Relaxed structures: P-6m2 MoC(10-10) on F-43m BP(100)

5 cells of MoC(10-10) on 4 of BP(100), with [1-21-6] along [01-1]; the film is strained by +1.5% and −1.6% in the plane and −0.1% along its normal. The learned potential PET-MAD placed the film on the substrate, for up to three pairs of terminations. DFT then relaxed up to 6 Å on each side of the interface, with the rest of the substrate held and the rest of the film rigid, and the same atoms of each slab alone.

The interface (40 B, 25 C, 25 Mo and 40 P atoms), relaxed in r2SCAN+rVV10:
130
Lattice="0 6.4021 0 -6.4021 0 0 0 0 48" pbc="T T F"
B -3.207 3.197 7.284
B -0.006 6.398 7.284
P -3.199 1.452 7.561
P -0.001 1.741 7.559
P -6.4 4.653 7.561
P -3.202 4.942 7.559
B -4.802 1.599 8.755
B -1.598 1.602 8.757
B -4.799 4.803 8.757
B -1.601 4.8 8.755
P -4.797 0 9.9
P -1.602 0 9.899
P -4.803 3.201 9.899
P -1.596 3.201 9.9
B -3.2 0.001 11.025
B 0 0 11.024
B -6.401 3.202 11.025
B -3.201 3.201 11.024
P -3.201 1.601 12.156
P 0 1.601 12.156
P -3.201 4.802 12.156
P 0 4.802 12.156
B -4.802 1.601 13.287
B -1.601 1.601 13.287
B -4.802 4.802 13.287
B -1.601 4.802 13.287
P -4.802 0 14.419
P -1.601 0 14.419
P -4.802 3.201 14.419
P -1.601 3.201 14.419
B -3.201 0 15.551
B 0 0 15.551
B -3.201 3.201 15.551
B 0 3.201 15.551
P -3.201 1.601 16.683
P 0 1.601 16.683
P -3.201 4.802 16.683
P 0 4.802 16.683
B -4.802 1.601 17.814
B -1.601 1.601 17.814
B -4.802 4.802 17.814
B -1.601 4.802 17.814
P -4.802 0 18.946
P -1.601 0 18.946
P -4.802 3.201 18.946
P -1.601 3.201 18.946
B -3.201 0 20.078
B 0 0 20.078
B -3.201 3.201 20.078
B 0 3.201 20.078
P -3.201 1.601 21.209
P 0 1.601 21.209
P -3.201 4.802 21.209
P 0 4.802 21.209
B -4.802 1.601 22.341
B -1.601 1.601 22.341
B -4.802 4.802 22.341
B -1.601 4.802 22.341
P -4.804 0.002 23.49
P -4.798 3.199 23.49
P -1.607 3.203 23.462
P -1.593 6.4 23.462
B -0.025 0.004 24.628
B -3.175 3.197 24.627
B -0.029 3.206 24.59
B -3.171 6.397 24.59
P -3.167 1.564 25.746
P -0.033 1.637 25.746
P -3.179 4.825 25.742
P -0.021 4.778 25.742
B -4.801 1.6 26.765
B -4.801 4.802 26.808
B -1.6 4.802 26.939
B -1.6 1.601 26.99
P -4.987 0.017 27.872
P -4.616 3.184 27.872
P -1.588 3.259 28.141
P -1.613 6.344 28.14
B -3.388 0.187 28.79
B -6.215 3.014 28.79
C -2.213 3.466 29.887
C -0.99 6.136 29.887
C -3.479 0.95 30.076
C -6.126 2.251 30.076
C -4.802 4.801 30.223
Mo -5.441 0.321 30.715
Mo -4.163 2.879 30.715
Mo -1.601 1.6 30.812
Mo -0.322 4.195 30.799
Mo -2.881 5.407 30.799
C -4.802 1.6 32.42
C -3.518 4.148 32.443
C -6.087 5.455 32.443
C -2.241 0.322 32.466
C -0.962 2.879 32.466
Mo -0.315 0.961 33.285
Mo -2.888 2.239 33.285
Mo -5.441 3.519 33.282
Mo -1.601 4.801 33.299
Mo -4.164 6.083 33.282
C -3.521 0.96 34.959
C -6.082 2.24 34.959
C -2.24 3.521 34.959
C -4.801 4.801 34.959
C -0.96 6.082 34.959
Mo -5.444 0.32 35.802
Mo -1.603 1.6 35.802
Mo -4.163 2.881 35.802
Mo -0.322 4.161 35.802
Mo -2.883 5.441 35.802
C -2.239 0.325 37.477
C -4.8 1.605 37.477
C -0.959 2.885 37.477
C -3.52 4.166 37.477
C -6.08 5.446 37.477
Mo -0.321 0.961 38.32
Mo -2.881 2.241 38.32
Mo -5.442 3.521 38.32
Mo -1.601 4.802 38.32
Mo -4.162 6.082 38.32
C -3.516 0.96 40.05
C -6.077 2.241 40.05
C -2.236 3.521 40.05
C -4.796 4.802 40.05
C -0.955 6.082 40.05
Mo -5.439 0.318 40.746
Mo -1.597 1.598 40.746
Mo -4.158 2.878 40.746
Mo -0.317 4.159 40.746
Mo -2.878 5.439 40.746

The strained slab of P-6m2 MoC(10-10) alone (25 C and 25 Mo atoms), relaxed in r2SCAN+rVV10:
50
Lattice="0 6.4021 0 -6.4021 0 0 0 0 24" pbc="T T F"
C -3.524 0.962 6.673
C -6.085 2.242 6.673
C -2.243 3.522 6.674
C -4.804 4.802 6.673
C -0.963 6.083 6.674
Mo -5.442 0.324 7.258
Mo -1.602 1.603 7.258
Mo -4.162 2.885 7.258
Mo -0.321 4.165 7.258
Mo -2.882 5.445 7.258
C -2.244 0.32 8.971
C -4.804 1.6 8.971
C -0.963 2.881 8.971
C -3.524 4.161 8.971
C -6.084 5.442 8.971
Mo -0.324 0.958 9.795
Mo -2.885 2.239 9.795
Mo -5.445 3.519 9.795
Mo -1.604 4.8 9.795
Mo -4.165 6.08 9.795
C -3.523 0.959 11.469
C -6.084 2.239 11.469
C -2.243 3.52 11.469
C -4.804 4.8 11.469
C -0.963 6.08 11.469
Mo -5.447 0.319 12.312
Mo -1.605 1.599 12.312
Mo -4.166 2.879 12.312
Mo -0.325 4.16 12.312
Mo -2.886 5.44 12.312
C -2.242 0.324 13.987
C -4.803 1.604 13.987
C -0.962 2.884 13.987
C -3.522 4.165 13.987
C -6.083 5.445 13.987
Mo -0.323 0.959 14.83
Mo -2.884 2.24 14.83
Mo -5.445 3.52 14.83
Mo -1.604 4.801 14.83
Mo -4.165 6.081 14.83
C -3.519 0.959 16.56
C -6.08 2.24 16.56
C -2.238 3.52 16.56
C -4.799 4.801 16.56
C -0.958 6.081 16.56
Mo -5.441 0.317 17.256
Mo -1.6 1.597 17.256
Mo -4.161 2.877 17.256
Mo -0.32 4.158 17.256
Mo -2.881 5.438 17.256

The interface (40 B, 25 C, 25 Mo and 40 P atoms), relaxed in r2SCAN+rVV10:
130
Lattice="0 6.4021 0 -6.4021 0 0 0 0 48" pbc="T T F"
P -3.2 1.593 6.767
P -6.401 4.794 6.767
B -4.329 1.6 8.237
B -2.072 1.602 8.24
B -5.274 4.803 8.24
B -1.128 4.801 8.237
P -4.801 0 9.216
P -1.599 0 9.215
P -4.8 3.201 9.215
P -1.599 3.201 9.216
B -6.401 0.044 10.37
B -6.401 3.156 10.372
B -3.2 3.245 10.37
B -3.2 6.357 10.372
P -3.2 1.6 11.483
P 0 1.599 11.522
P -6.401 4.801 11.483
P -3.201 4.801 11.522
B -4.802 1.601 12.634
B -1.601 1.601 12.634
B -4.802 4.802 12.634
B -1.601 4.802 12.634
P -4.802 0 13.765
P -1.601 0 13.765
P -4.802 3.201 13.765
P -1.601 3.201 13.765
B -3.201 0 14.897
B 0 0 14.897
B -3.201 3.201 14.897
B 0 3.201 14.897
P -3.201 1.601 16.029
P 0 1.601 16.029
P -3.201 4.802 16.029
P 0 4.802 16.029
B -4.802 1.601 17.161
B -1.601 1.601 17.161
B -4.802 4.802 17.161
B -1.601 4.802 17.161
P -4.802 0 18.292
P -1.601 0 18.292
P -4.802 3.201 18.292
P -1.601 3.201 18.292
B -3.201 0 19.424
B 0 0 19.424
B -3.201 3.201 19.424
B 0 3.201 19.424
P -3.201 1.601 20.556
P 0 1.601 20.556
P -3.201 4.802 20.556
P 0 4.802 20.556
B -4.802 1.601 21.688
B -1.601 1.601 21.688
B -4.802 4.802 21.688
B -1.601 4.802 21.688
P -4.802 0 22.819
P -1.601 0 22.819
P -4.802 3.201 22.819
P -1.601 3.201 22.819
B -3.203 0.004 23.938
B -6.4 6.398 23.938
B -6.4 3.21 23.964
B -3.203 3.193 23.964
P -3.209 1.573 25.11
P -0.003 1.579 25.067
P -6.395 4.83 25.109
P -3.199 4.824 25.067
B -4.849 1.558 26.225
B -1.57 1.56 26.208
B -4.755 4.845 26.225
B -1.631 4.843 26.208
P -4.802 3.201 27.281
P -1.601 3.201 27.263
P -4.802 0 27.489
P -1.601 0 27.453
B -3.191 3.129 28.303
B -0.011 3.274 28.303
B -3.167 0.153 28.676
B -0.035 6.25 28.676
P -0.013 1.705 29.225
P -3.189 4.698 29.225
C -2.961 0.595 30.295
C -0.241 5.808 30.295
C -5.457 1.895 30.636
C -4.147 4.508 30.636
C -1.601 3.202 30.719
Mo -3.511 2.547 31.229
Mo -6.093 3.856 31.229
Mo -4.802 0.001 31.289
Mo -1.001 1.283 31.324
Mo -2.201 5.12 31.324
C -4.154 1.286 32.933
C -5.45 5.117 32.933
C -1.601 0.001 32.979
C -0.318 2.57 32.97
C -2.884 3.833 32.97
Mo -6.08 0.642 33.791
Mo -2.25 1.924 33.794
Mo -4.802 3.201 33.777
Mo -0.952 4.479 33.794
Mo -3.524 5.761 33.791
C -2.88 0.641 35.461
C -5.441 1.921 35.461
C -1.6 3.201 35.461
C -4.161 4.482 35.461
C -0.319 5.762 35.461
Mo -4.803 0 36.304
Mo -0.962 1.281 36.304
Mo -3.523 2.561 36.304
Mo -6.084 3.842 36.304
Mo -2.243 5.122 36.304
C -1.599 0.005 37.979
C -4.16 1.286 37.979
C -0.318 2.566 37.979
C -2.879 3.846 37.979
C -5.44 5.127 37.979
Mo -6.082 0.641 38.822
Mo -2.241 1.922 38.822
Mo -4.802 3.202 38.822
Mo -0.961 4.482 38.822
Mo -3.521 5.763 38.822
C -2.876 0.641 40.553
C -5.436 1.921 40.553
C -1.595 3.202 40.553
C -4.156 4.482 40.553
C -0.315 5.763 40.553
Mo -0.957 1.279 41.248
Mo -3.518 2.559 41.248
Mo -6.079 3.84 41.248
Mo -2.237 5.12 41.248
Mo -4.798 6.4 41.248
